Relaxed structures: P63mc AlN(10-10) on Pna21 BeSiN2(010)

3 cells of AlN(10-10) on 2 of BeSiN2(010), with [0001] along [100]; the film is strained by +0.4% and −0.1% in the plane and −0.1% along its normal. The learned potential PET-MAD placed the film on the substrate, for up to three pairs of terminations. DFT then relaxed up to 6 Å on each side of the interface, with the rest of the substrate held and the rest of the film rigid, and the same atoms of each slab alone.

The interface (42 Al, 24 Be, 90 N and 24 Si atoms), relaxed in r2SCAN+rVV10:
180
Lattice="0 4.9695 0 -9.3444 0 0 0 0 48" pbc="T T F"
N -6.356 2.101 6.744
N -1.684 2.101 6.744
N -8.725 0.455 6.808
N -4.053 0.455 6.808
Si -7.089 0.672 6.997
Si -2.417 0.672 6.997
Be -4.794 1.942 6.952
Be -0.122 1.942 6.952
Be -6.993 2.931 8.097
Be -2.321 2.931 8.097
N -6.409 4.565 8.139
N -1.736 4.565 8.139
N -8.773 2.904 8.188
N -4.101 2.904 8.188
Si -9.334 4.538 8.15
Si -4.662 4.538 8.15
N -8.784 0.411 9.598
N -4.112 0.411 9.598
Si -9.341 2.058 9.623
N -6.414 2.089 9.636
Si -4.669 2.058 9.623
N -1.741 2.089 9.636
Be -7.01 0.413 9.656
Be -2.338 0.413 9.656
N -8.751 2.878 11.029
Si -7.006 2.907 11.044
N -4.079 2.878 11.029
Si -2.333 2.907 11.044
Be -9.343 4.559 11.045
Be -4.671 4.559 11.045
N -6.444 4.547 11.062
N -1.772 4.547 11.062
N -8.754 0.394 12.495
Si -7.006 0.422 12.478
N -4.082 0.394 12.495
Si -2.333 0.422 12.478
Be -9.343 2.075 12.477
N -6.444 2.062 12.46
Be -4.671 2.075 12.477
N -1.772 2.062 12.46
N -8.78 2.907 13.931
Be -7.007 2.895 13.914
N -4.108 2.907 13.931
Be -2.335 2.895 13.914
Si -9.342 4.548 13.913
Si -4.669 4.548 13.913
N -6.418 4.576 13.896
N -1.746 4.576 13.896
N -8.78 0.422 15.329
Be -7.007 0.41 15.346
N -4.108 0.422 15.329
Be -2.335 0.41 15.346
Si -9.342 2.063 15.347
Si -4.669 2.063 15.347
N -6.418 2.091 15.364
N -1.746 2.091 15.364
N -8.754 2.878 16.765
Si -7.006 2.907 16.783
N -4.082 2.878 16.765
Si -2.333 2.907 16.783
N -6.444 4.547 16.8
N -1.772 4.547 16.8
Be -9.343 4.559 16.784
Be -4.671 4.559 16.784
N -8.755 0.4 18.228
Si -7.007 0.424 18.219
N -4.077 0.401 18.202
Si -2.327 0.425 18.221
N -6.448 2.064 18.202
Be -4.673 2.075 18.188
N -1.771 2.066 18.212
Be -0.002 2.08 18.22
N -4.109 2.901 19.601
Si -4.67 4.54 19.59
Si -9.338 4.552 19.636
N -6.419 4.575 19.637
N -8.805 2.901 19.655
Be -7.029 2.894 19.673
Be -2.332 2.899 19.68
N -1.745 4.58 19.652
N -4.085 0.447 21.005
Si -4.692 2.069 21.019
N -8.796 0.441 21.082
Be -2.331 0.411 21.142
Si -9.315 2.096 21.145
N -6.423 2.074 21.12
Be -7.006 0.422 21.152
N -1.733 2.077 21.23
Be -4.782 4.436 22.125
Be -0.168 4.404 22.22
N -4.138 2.991 22.317
N -8.622 3.051 22.382
N -6.337 4.584 22.535
Si -6.911 2.947 22.572
Si -2.47 2.898 22.595
N -1.824 4.525 22.637
N -6.199 2.203 24.134
Al -6.096 0.302 24.24
N -2.666 2.151 24.227
Al -2.625 0.262 24.257
Al -9.093 0.258 24.82
N -9.103 1.99 24.767
Al -4.435 2.77 24.869
N -4.376 4.706 24.974
Al -7.563 2.698 25.347
N -7.47 4.582 25.338
Al -1.275 2.695 25.373
N -1.331 4.563 25.422
N -4.419 2.19 26.826
Al -4.398 0.271 26.894
Al -7.482 0.261 27.118
N -7.481 2.145 27.131
Al -1.329 0.261 27.157
N -1.342 2.14 27.158
Al -5.91 2.748 27.909
Al -2.916 2.748 27.913
N -5.902 4.649 27.916
N -2.917 4.647 27.933
Al -9.081 2.732 27.955
N -9.069 4.635 27.954
Al -9.082 0.264 29.73
Al -5.967 0.264 29.73
Al -2.852 0.264 29.73
N -9.082 2.163 29.728
N -5.967 2.163 29.728
N -2.852 2.163 29.728
Al -7.524 2.749 30.62
Al -4.409 2.749 30.62
Al -1.295 2.749 30.62
N -7.524 4.648 30.622
N -4.409 4.648 30.622
N -1.294 4.648 30.622
Al -7.524 0.264 32.415
Al -4.409 0.264 32.415
Al -1.294 0.264 32.415
N -7.524 2.163 32.413
N -4.409 2.163 32.413
N -1.294 2.163 32.413
Al -9.082 2.749 33.304
Al -5.967 2.749 33.304
Al -2.852 2.749 33.304
N -9.082 4.648 33.306
N -5.967 4.648 33.306
N -2.852 4.648 33.306
Al -9.082 0.264 35.1
Al -5.967 0.264 35.1
Al -2.852 0.264 35.1
N -9.082 2.163 35.098
N -5.967 2.163 35.098
N -2.852 2.163 35.098
Al -7.524 2.749 35.989
Al -4.409 2.749 35.989
Al -1.295 2.749 35.989
N -7.524 4.648 35.991
N -4.409 4.648 35.991
N -1.294 4.648 35.991
Al -7.525 0.252 37.79
Al -4.41 0.252 37.79
Al -1.295 0.252 37.79
N -7.526 2.156 37.785
N -4.411 2.156 37.785
N -1.296 2.156 37.785
Al -9.083 2.763 38.632
Al -5.968 2.763 38.632
Al -2.853 2.763 38.632
N -9.083 4.649 38.668
N -5.968 4.649 38.668
N -2.853 4.649 38.668
Al -9.083 0.239 40.541
Al -5.968 0.239 40.541
Al -2.853 0.239 40.541
N -9.084 2.138 40.479
N -5.969 2.138 40.479
N -2.854 2.138 40.479
Al -7.527 2.874 41.106
Al -4.413 2.874 41.106
Al -1.298 2.874 41.106
N -7.526 4.626 41.3
N -4.411 4.626 41.3
N -1.296 4.626 41.3

The strained slab of P63mc AlN(10-10) alone (42 Al and 42 N atoms), relaxed in r2SCAN+rVV10:
84
Lattice="0 4.9695 0 -9.3444 0 0 0 0 30.24" pbc="T T F"
N -9.078 2.149 6.67
N -5.963 2.149 6.67
N -2.849 2.149 6.67
Al -9.078 0.398 6.867
Al -5.963 0.398 6.867
Al -2.849 0.398 6.867
Al -7.521 2.73 7.429
Al -4.406 2.73 7.429
Al -1.291 2.73 7.429
N -7.521 4.63 7.501
N -4.406 4.63 7.501
N -1.291 4.63 7.501
Al -7.521 0.287 9.339
Al -4.406 0.287 9.339
Al -1.291 0.287 9.339
N -7.52 2.173 9.307
N -4.406 2.173 9.307
N -1.291 2.173 9.307
Al -9.078 2.748 10.181
Al -5.963 2.748 10.181
Al -2.848 2.748 10.181
N -9.078 4.653 10.193
N -5.963 4.653 10.193
N -2.848 4.653 10.193
Al -9.078 0.275 11.99
Al -5.963 0.275 11.99
Al -2.848 0.275 11.99
N -9.078 2.174 11.988
N -5.963 2.174 11.988
N -2.848 2.174 11.988
Al -7.52 2.76 12.879
Al -4.405 2.76 12.879
Al -1.291 2.76 12.879
N -7.52 4.659 12.881
N -4.405 4.659 12.881
N -1.291 4.659 12.881
Al -7.52 0.275 14.675
Al -4.405 0.275 14.675
Al -1.291 0.275 14.675
N -7.52 2.174 14.673
N -4.405 2.174 14.673
N -1.291 2.174 14.673
Al -9.078 2.76 15.564
Al -5.963 2.76 15.564
Al -2.848 2.76 15.564
N -9.078 4.659 15.566
N -5.963 4.659 15.566
N -2.848 4.659 15.566
Al -9.078 0.275 17.359
Al -5.963 0.275 17.359
Al -2.848 0.275 17.359
N -9.078 2.174 17.357
N -5.963 2.174 17.357
N -2.848 2.174 17.357
Al -7.52 2.76 18.249
Al -4.405 2.76 18.249
Al -1.291 2.76 18.249
N -7.52 4.659 18.251
N -4.405 4.659 18.251
N -1.291 4.659 18.251
Al -7.521 0.263 20.05
Al -4.406 0.263 20.05
Al -1.291 0.263 20.05
N -7.521 2.167 20.045
N -4.407 2.167 20.045
N -1.292 2.167 20.045
Al -9.079 2.774 20.891
Al -5.964 2.774 20.891
Al -2.849 2.774 20.891
N -9.079 4.66 20.927
N -5.964 4.66 20.927
N -2.849 4.66 20.927
N -9.08 2.149 22.739
N -5.965 2.149 22.739
N -2.85 2.149 22.739
Al -9.079 0.249 22.801
Al -5.964 0.249 22.801
Al -2.849 0.249 22.801
Al -7.523 2.885 23.366
Al -4.409 2.885 23.366
Al -1.294 2.885 23.366
N -7.522 4.637 23.56
N -4.407 4.637 23.56
N -1.292 4.637 23.56

The interface (42 Al, 24 Be, 90 N and 24 Si atoms), relaxed in r2SCAN+rVV10:
180
Lattice="0 4.9695 0 -9.3444 0 0 0 0 48" pbc="T T F"
N -8.76 2.895 6.823
N -4.087 2.895 6.823
N -6.373 4.52 6.89
N -1.701 4.52 6.89
Be -4.768 4.339 7.045
Be -0.096 4.339 7.045
Si -7.159 3.055 7.052
Si -2.487 3.055 7.052
Si -7.004 0.424 8.235
Si -2.332 0.424 8.235
Be -9.341 2.042 8.163
N -6.425 2.042 8.212
Be -4.668 2.042 8.163
N -1.753 2.042 8.212
N -8.75 0.374 8.264
N -4.078 0.374 8.264
N -8.775 2.905 9.716
Be -7.014 2.905 9.737
N -4.103 2.905 9.716
Be -2.342 2.905 9.737
Si -9.341 4.543 9.706
Si -4.669 4.543 9.706
N -6.42 4.585 9.681
N -1.748 4.585 9.681
N -8.78 0.425 11.109
Be -7.007 0.41 11.121
N -4.108 0.425 11.109
Be -2.335 0.41 11.121
Si -9.342 2.063 11.122
N -6.418 2.091 11.139
Si -4.669 2.063 11.122
N -1.746 2.091 11.139
N -8.754 2.878 12.54
N -4.082 2.878 12.54
Si -7.006 2.907 12.558
Si -2.333 2.907 12.558
N -6.444 4.547 12.575
N -1.772 4.547 12.575
Be -9.343 4.559 12.559
Be -4.671 4.559 12.559
N -8.754 0.394 14.009
Si -7.006 0.422 13.992
N -4.082 0.394 14.009
Si -2.333 0.422 13.992
Be -9.343 2.075 13.991
N -6.444 2.062 13.974
Be -4.671 2.075 13.991
N -1.772 2.062 13.974
N -8.78 2.907 15.445
Be -7.007 2.895 15.428
N -4.108 2.907 15.445
Be -2.335 2.895 15.428
Si -9.342 4.548 15.427
Si -4.669 4.548 15.427
N -6.418 4.576 15.41
N -1.746 4.576 15.41
N -8.78 0.422 16.843
N -4.108 0.422 16.843
Be -7.007 0.41 16.86
Be -2.335 0.41 16.86
Si -9.342 2.063 16.861
N -6.418 2.091 16.878
Si -4.669 2.063 16.861
N -1.746 2.091 16.878
N -8.749 2.877 18.291
Si -6.996 2.915 18.314
N -4.087 2.876 18.287
Si -2.338 2.901 18.283
N -1.767 4.537 18.276
Be -9.335 4.554 18.291
N -6.444 4.561 18.303
Be -4.68 4.557 18.297
Si -7.001 0.45 19.716
Si -2.334 0.411 19.666
N -1.764 2.047 19.675
Be -9.333 2.067 19.743
Be -4.689 2.06 19.748
N -8.751 0.394 19.752
N -4.083 0.379 19.756
N -6.446 2.088 19.753
Be -2.357 2.87 21.144
N -1.736 4.52 21.064
N -6.412 4.623 21.122
N -4.12 2.884 21.209
Si -9.336 4.544 21.166
Si -4.684 4.517 21.177
N -8.754 2.917 21.287
Be -6.993 2.973 21.376
Be -2.38 0.573 22.171
Be -6.994 0.474 22.538
N -1.843 2.005 22.459
N -8.888 0.433 22.605
N -3.968 0.366 22.557
Si -0.182 2.054 22.6
Si -4.494 2.053 22.694
N -6.28 2.118 22.837
N -3.778 2.639 24.206
N -0.161 2.674 24.246
N -6.573 2.53 24.336
Al -3.653 4.52 24.286
Al -0.175 4.554 24.276
Al -6.589 4.467 24.407
Al -1.968 2.049 24.739
N -1.93 0.103 24.933
Al -8.105 1.964 25.252
N -8.157 0.112 25.372
N -5.029 0.113 25.357
Al -5.102 1.965 25.352
N -1.944 2.579 26.778
Al -1.927 4.496 26.86
N -8.143 2.59 27.018
N -5.055 2.597 27.073
Al -8.171 4.476 27.082
Al -5.032 4.48 27.088
Al -0.415 2.008 27.827
N -6.602 0.106 27.926
N -3.438 0.103 27.875
N -0.421 0.102 27.875
Al -6.613 1.988 27.927
Al -3.438 2.006 27.851
N -6.603 2.587 29.676
N -3.488 2.587 29.676
N -0.373 2.587 29.676
Al -6.603 4.486 29.678
Al -3.488 4.486 29.678
Al -0.373 4.486 29.678
N -8.16 0.102 30.57
N -5.045 0.102 30.57
N -1.93 0.102 30.57
Al -8.16 2.001 30.567
Al -5.045 2.001 30.567
Al -1.93 2.001 30.567
N -8.16 2.587 32.361
N -5.045 2.587 32.361
N -1.93 2.587 32.361
Al -8.16 4.486 32.363
Al -5.045 4.486 32.363
Al -1.93 4.486 32.363
N -6.603 0.102 33.254
N -3.488 0.102 33.254
N -0.373 0.102 33.254
Al -6.603 2.001 33.252
Al -3.488 2.001 33.252
Al -0.373 2.001 33.252
N -6.603 2.587 35.046
N -3.488 2.587 35.046
N -0.373 2.587 35.046
Al -6.603 4.486 35.048
Al -3.488 4.486 35.048
Al -0.373 4.486 35.048
N -8.16 0.102 35.939
N -5.045 0.102 35.939
N -1.93 0.102 35.939
Al -8.16 2.001 35.937
Al -5.045 2.001 35.937
Al -1.93 2.001 35.937
N -8.161 2.594 37.733
N -5.046 2.594 37.733
N -1.932 2.594 37.733
Al -8.161 4.498 37.738
Al -5.046 4.498 37.738
Al -1.931 4.498 37.738
N -6.604 0.101 38.616
N -3.489 0.101 38.616
N -0.374 0.101 38.616
Al -6.604 1.987 38.58
Al -3.489 1.987 38.58
Al -0.374 1.987 38.58
N -6.605 2.612 40.427
N -3.49 2.612 40.427
N -0.376 2.612 40.427
Al -6.604 4.511 40.489
Al -3.489 4.511 40.489
Al -0.374 4.511 40.489
Al -8.163 1.875 41.054
Al -5.048 1.875 41.054
Al -1.933 1.875 41.054
N -8.162 0.124 41.248
N -5.047 0.124 41.248
N -1.932 0.124 41.248
